Relaxed structures: C2/m Sc2Si2O7(010) on Fd-3m Si(111)

3 cells of Sc2Si2O7(010) on 7 of Si(111), with [100] along [1-21]; the film is strained by +2.2% and −2.0% in the plane and +0.4% along its normal. The learned potential PET-MAD placed the film on the substrate, for up to three pairs of terminations. DFT then relaxed up to 6 Å on each side of the interface, with the rest of the substrate held and the rest of the film rigid, and the same atoms of each slab alone.

The interface (7 H, 105 O, 30 Sc and 142 Si atoms), relaxed in r2SCAN+rVV10:
284
Lattice="0 6.6516 0 -13.441 -3.3258 0 0 0 60.48" pbc="T T F"
H -13.43 -3.32 7.214
H -11.509 0.006 7.214
H -7.669 0.006 7.214
H -3.829 0.006 7.214
H -9.589 3.332 7.214
H -5.749 3.332 7.214
H -1.909 3.332 7.214
Si -13.432 -3.322 8.708
Si -11.512 0.004 8.708
Si -7.672 0.004 8.708
Si -3.832 0.004 8.708
Si -9.592 3.33 8.708
Si -5.752 3.33 8.708
Si -1.911 3.33 8.708
Si -11.513 -2.215 9.464
Si -13.433 1.111 9.464
Si -9.593 1.111 9.464
Si -5.753 1.111 9.464
Si -1.913 1.111 9.464
Si -7.673 4.437 9.464
Si -3.833 4.437 9.464
Si -11.512 -2.214 11.813
Si -13.432 1.112 11.813
Si -9.591 1.112 11.813
Si -5.751 1.112 11.813
Si -1.911 1.112 11.813
Si -7.671 4.438 11.813
Si -3.831 4.438 11.813
Si -13.431 -1.106 12.593
Si -9.591 -1.106 12.593
Si -5.751 -1.106 12.593
Si -11.511 2.22 12.593
Si -7.671 2.22 12.593
Si -3.831 2.22 12.593
Si -1.911 5.546 12.593
Si -9.601 -1.109 14.939
Si -5.76 -1.109 14.939
Si -11.521 2.217 14.939
Si -7.681 2.217 14.939
Si -3.84 2.217 14.939
Si 0 2.217 14.939
Si -1.92 5.543 14.939
Si -11.521 0 15.723
Si -7.681 0 15.723
Si -3.84 0 15.723
Si 0 0 15.723
Si -9.601 3.326 15.723
Si -5.76 3.326 15.723
Si -1.92 3.326 15.723
Si -11.521 0 18.075
Si -7.681 0 18.075
Si -3.84 0 18.075
Si 0 0 18.075
Si -9.601 3.326 18.075
Si -5.76 3.326 18.075
Si -1.92 3.326 18.075
Si -11.521 -2.217 18.859
Si -9.601 1.109 18.859
Si -5.76 1.109 18.859
Si -1.92 1.109 18.859
Si -7.681 4.434 18.859
Si -3.84 4.434 18.859
Si 0 4.434 18.859
Si -11.521 -2.217 21.211
Si -9.601 1.109 21.211
Si -5.76 1.109 21.211
Si -1.92 1.109 21.211
Si -7.681 4.434 21.211
Si -3.84 4.434 21.211
Si 0 4.434 21.211
Si -9.601 -1.109 21.994
Si -5.76 -1.109 21.994
Si -11.521 2.217 21.994
Si -7.681 2.217 21.994
Si -3.84 2.217 21.994
Si 0 2.217 21.994
Si -1.92 5.543 21.994
Si -9.601 -1.109 24.346
Si -5.76 -1.109 24.346
Si -11.521 2.217 24.346
Si -7.681 2.217 24.346
Si -3.84 2.217 24.346
Si 0 2.217 24.346
Si -1.92 5.543 24.346
Si -11.521 0 25.13
Si -7.681 0 25.13
Si -3.84 0 25.13
Si 0 0 25.13
Si -9.601 3.326 25.13
Si -5.76 3.326 25.13
Si -1.92 3.326 25.13
Si -7.705 0.028 27.447
Si -3.813 0.03 27.416
Si -13.392 3.301 27.488
Si -1.917 3.343 27.488
Si -5.763 3.366 27.472
Si -11.541 -0.007 27.563
Si -9.589 3.323 27.57
Si -5.749 1.114 28.119
Si -1.861 1.096 28.167
Si -3.83 4.496 28.197
Si -7.668 4.507 28.278
Si -11.53 -2.232 28.392
Si -9.611 1.075 28.371
Si -0.033 4.443 28.366
Si -5.638 1.01 30.393
Si -1.92 1.149 30.479
Si -3.938 4.586 30.505
Si -7.485 4.58 30.613
Si -11.515 -2.239 30.82
Si -9.441 0.996 30.783
Si -0.097 4.518 30.798
Si -3.804 2.341 30.932
Si -7.431 2.312 31.02
Si -11.452 1.957 31.519
Si -0.138 2.276 31.485
Si -2.146 5.701 31.489
Si -9.474 -1.348 31.622
Si -5.641 -0.962 31.672
O -2.606 -0.603 33.139
Sc -12.869 -3.138 33.176
O -9.44 -1.973 33.222
O -0.404 2.106 33.233
Sc -4.125 1.379 33.297
O -11.761 1.649 33.273
Sc -8.187 1.96 33.418
O -7.512 0.193 33.741
O -4.858 3.209 33.661
O -1.579 4.061 34.512
Si -1.231 2.503 34.635
Si -2.036 5.598 34.629
O -11.595 -2.653 34.688
Si -10.197 -1.796 34.665
Si -11.066 1.281 34.735
O -2.627 1.692 34.74
O -10.728 -0.278 34.765
O -9.674 2.076 34.837
O -0.64 6.424 34.778
O -5.168 0.787 34.941
O -7.16 2.825 34.893
Si -6.558 -0.035 35.008
Si -5.708 3.565 34.95
O -6.103 5.1 35.32
O -0.296 2.25 35.948
O -3.006 5.824 35.904
O -9.286 -2.128 35.967
O -12.022 1.59 36.006
O -7.404 0.49 36.31
O -4.878 3.134 36.299
Sc -12.85 -3.089 36.366
Sc -3.854 1.281 36.427
Sc -8.409 2.442 36.461
Sc -8.395 -0.9 37.409
Sc -12.878 0.227 37.388
Sc -3.926 4.617 37.384
O -11.927 -1.779 37.685
O -4.784 -0.011 37.733
O -9.396 1.089 37.675
O -2.889 2.662 37.665
O -7.497 3.759 37.729
O -0.37 5.557 37.683
Si -11.049 -2.103 39.026
O -9.637 -1.303 39.027
O -7.142 -0.492 39.026
Si -5.731 0.311 39.026
O -11.622 0.617 39.026
O -1.672 0.766 39.027
Si -10.211 1.42 39.026
O -6.152 1.875 39.027
Si -2.088 2.331 39.026
O -10.633 2.983 39.027
O -0.676 3.132 39.027
Si -6.569 3.439 39.026
O -5.157 4.24 39.027
O -2.661 5.051 39.026
Si -1.251 5.854 39.026
O -11.924 -1.787 40.365
O -4.855 -0.004 40.364
O -9.335 1.105 40.364
O -2.963 2.648 40.365
O -7.443 3.756 40.365
O -0.375 5.539 40.364
Sc -8.39 -0.896 40.65
Sc -12.87 0.212 40.65
Sc -3.91 4.647 40.65
Sc -12.87 -3.113 41.667
Sc -3.909 1.321 41.667
Sc -8.39 2.43 41.667
O -9.335 -2.222 41.953
O -2.964 -0.679 41.953
O -7.444 0.43 41.953
O -11.925 1.538 41.953
O -0.375 2.212 41.953
O -4.855 3.321 41.953
O -11.622 -2.709 43.291
Si -10.211 -1.906 43.291
O -6.152 -1.451 43.292
O -10.633 -0.342 43.292
Si -6.569 0.114 43.291
O -5.157 0.915 43.291
Si -11.049 1.222 43.291
O -2.661 1.725 43.291
O -9.637 2.023 43.291
Si -1.251 2.528 43.291
O -7.142 2.834 43.291
Si -5.731 3.637 43.291
O -1.672 4.092 43.292
Si -2.088 5.657 43.291
O -0.676 6.458 43.291
O -9.335 -2.221 44.629
O -2.963 -0.678 44.63
O -7.443 0.43 44.63
O -11.924 1.539 44.63
O -0.375 2.213 44.629
O -4.855 3.322 44.629
Sc -12.87 -3.113 44.915
Sc -3.91 1.321 44.915
Sc -8.39 2.43 44.915
Sc -8.39 -0.896 45.932
Sc -12.87 0.213 45.932
Sc -3.909 4.647 45.932
O -11.925 -1.788 46.217
O -4.855 -0.005 46.218
O -9.335 1.104 46.218
O -2.964 2.647 46.217
O -7.444 3.755 46.217
O -0.375 5.538 46.218
Si -11.049 -2.103 47.556
O -9.637 -1.303 47.556
O -7.142 -0.492 47.556
Si -5.731 0.311 47.556
O -11.622 0.617 47.556
O -1.672 0.766 47.557
Si -10.211 1.42 47.556
O -6.152 1.875 47.557
Si -2.088 2.331 47.556
O -10.633 2.983 47.557
O -0.676 3.132 47.556
Si -6.569 3.439 47.556
O -5.157 4.24 47.556
O -2.661 5.051 47.556
Si -1.251 5.854 47.556
O -11.938 -1.782 48.881
O -4.843 -0.007 48.881
O -9.323 1.102 48.881
O -2.977 2.652 48.881
O -7.457 3.761 48.881
O -0.362 5.536 48.881
Sc -8.39 -0.895 49.202
Sc -12.87 0.213 49.202
Sc -3.91 4.647 49.202
Sc -12.871 -3.112 50.144
Sc -3.91 1.323 50.144
Sc -8.39 2.431 50.144
O -9.31 -2.153 50.557
O -7.47 0.361 50.557
O -11.95 1.469 50.557
O -0.349 2.281 50.557
O -4.829 3.39 50.557
O -2.989 5.904 50.557
O -11.632 -2.624 51.722
O -5.149 0.835 51.724
O -2.671 1.81 51.722
O -9.629 1.943 51.724
O -7.151 2.919 51.722
O -0.669 6.378 51.724
Si -10.165 -1.89 51.934
Si -6.614 0.098 51.933
Si -11.094 1.206 51.933
Si -1.205 2.544 51.934
Si -5.685 3.653 51.934
Si -2.133 5.641 51.933
O -6.149 -1.45 52.078
O -10.63 -0.342 52.078
O -1.669 4.093 52.078
Sc -12.87 -3.112 53.175
O -2.87 -0.423 53.243
O -7.35 0.685 53.243
Sc -3.909 1.322 53.175
O -11.83 1.794 53.243
O -0.474 1.957 53.247
Sc -8.389 2.43 53.175
O -4.954 3.066 53.247
O -9.434 4.175 53.247

The strained slab of C2/m Sc2Si2O7(010) alone (105 O, 30 Sc and 30 Si atoms), relaxed in r2SCAN+rVV10:
165
Lattice="0 6.6516 0 -13.441 -3.3258 0 0 0 33.6" pbc="T T F"
O -2.815 -0.4 6.846
O -7.295 0.71 6.846
O -11.777 1.817 6.847
O -0.42 1.978 6.846
O -4.901 3.087 6.846
O -9.38 4.196 6.846
Sc -12.819 -3.091 6.914
Sc -3.858 1.344 6.914
Sc -8.337 2.453 6.914
O -6.098 -1.428 8.005
O -10.578 -0.319 8.008
O -1.617 4.116 8.006
Si -10.115 -1.868 8.159
Si -6.561 0.121 8.158
Si -11.041 1.23 8.159
Si -1.155 2.567 8.158
Si -5.635 3.675 8.159
Si -2.08 5.664 8.159
O -11.583 -2.602 8.367
O -5.093 0.855 8.369
O -2.622 1.833 8.368
O -9.573 1.964 8.367
O -7.102 2.942 8.369
O -0.613 6.398 8.368
O -9.264 -2.134 9.537
O -2.932 -0.723 9.537
O -7.412 0.385 9.536
O -11.892 1.495 9.537
O -0.302 2.302 9.536
O -4.783 3.411 9.536
Sc -12.817 -3.092 9.952
Sc -3.857 1.343 9.952
Sc -8.339 2.453 9.952
Sc -8.338 -0.874 10.889
Sc -12.818 0.235 10.889
Sc -3.857 4.669 10.889
O -11.885 -1.759 11.21
O -4.79 0.012 11.21
O -9.27 1.121 11.21
O -2.925 2.675 11.21
O -7.405 3.784 11.21
O -0.31 5.555 11.21
Si -10.997 -2.081 12.535
O -9.585 -1.28 12.536
O -7.089 -0.47 12.535
Si -5.679 0.333 12.535
O -11.57 0.639 12.535
O -1.62 0.788 12.536
Si -10.159 1.442 12.535
O -6.1 1.897 12.536
Si -2.036 2.353 12.535
O -10.58 3.006 12.536
O -0.624 3.154 12.536
Si -6.516 3.462 12.535
O -5.105 4.263 12.536
O -2.609 5.073 12.535
Si -1.198 5.876 12.535
O -11.872 -1.765 13.874
O -4.803 0.018 13.873
O -9.283 1.127 13.873
O -2.911 2.67 13.874
O -7.391 3.778 13.874
O -0.322 5.561 13.873
Sc -8.338 -0.874 14.159
Sc -12.818 0.235 14.159
Sc -3.857 4.669 14.159
Sc -12.818 -3.091 15.177
Sc -3.857 1.344 15.177
Sc -8.337 2.452 15.177
O -9.283 -2.2 15.462
O -2.912 -0.657 15.462
O -7.392 0.452 15.462
O -11.872 1.56 15.462
O -0.323 2.235 15.462
O -4.803 3.343 15.462
O -11.57 -2.687 16.8
Si -10.159 -1.884 16.8
O -6.1 -1.429 16.801
O -10.58 -0.32 16.801
Si -6.516 0.136 16.8
O -5.105 0.937 16.8
Si -10.997 1.245 16.8
O -2.609 1.748 16.8
O -9.585 2.045 16.8
Si -1.198 2.551 16.8
O -7.089 2.856 16.8
Si -5.679 3.659 16.8
O -1.62 4.114 16.801
Si -2.036 5.679 16.8
O -0.624 6.48 16.8
O -9.283 -2.199 18.138
O -2.911 -0.656 18.139
O -7.391 0.453 18.139
O -11.872 1.561 18.139
O -0.322 2.235 18.138
O -4.803 3.344 18.138
Sc -12.818 -3.091 18.424
Sc -3.857 1.343 18.424
Sc -8.338 2.452 18.424
Sc -8.337 -0.874 19.441
Sc -12.818 0.235 19.441
Sc -3.857 4.669 19.441
O -11.872 -1.766 19.727
O -4.803 0.017 19.727
O -9.283 1.126 19.727
O -2.912 2.669 19.727
O -7.392 3.778 19.727
O -0.323 5.561 19.727
Si -10.997 -2.081 21.065
O -9.585 -1.28 21.065
O -7.089 -0.47 21.065
Si -5.679 0.333 21.065
O -11.57 0.639 21.065
O -1.62 0.788 21.066
Si -10.159 1.442 21.065
O -6.1 1.897 21.066
Si -2.036 2.353 21.065
O -10.58 3.006 21.066
O -0.624 3.154 21.065
Si -6.516 3.462 21.065
O -5.105 4.263 21.065
O -2.609 5.073 21.065
Si -1.198 5.876 21.065
O -11.886 -1.76 22.39
O -4.79 0.015 22.39
O -9.271 1.124 22.39
O -2.925 2.674 22.39
O -7.405 3.783 22.39
O -0.31 5.559 22.39
Sc -8.338 -0.873 22.711
Sc -12.818 0.235 22.711
Sc -3.857 4.67 22.711
Sc -12.819 -3.09 23.653
Sc -3.858 1.345 23.653
Sc -8.338 2.453 23.653
O -9.258 -2.131 24.067
O -2.937 -0.726 24.066
O -7.417 0.383 24.066
O -11.898 1.492 24.066
O -0.297 2.304 24.067
O -4.777 3.412 24.067
O -11.579 -2.602 25.231
O -5.097 0.857 25.233
O -2.619 1.832 25.231
O -9.577 1.965 25.233
O -7.099 2.941 25.231
O -0.617 6.4 25.233
Si -10.113 -1.868 25.443
Si -6.561 0.12 25.442
Si -11.042 1.229 25.442
Si -1.152 2.567 25.443
Si -5.633 3.675 25.443
Si -2.081 5.663 25.442
O -6.097 -1.428 25.587
O -10.577 -0.32 25.587
O -1.617 4.115 25.587
Sc -12.818 -3.09 26.684
Sc -3.857 1.344 26.684
Sc -8.337 2.453 26.684
O -2.818 -0.401 26.752
O -7.298 0.707 26.752
O -11.778 1.816 26.752
O -0.421 1.98 26.756
O -4.902 3.088 26.756
O -9.382 4.197 26.756
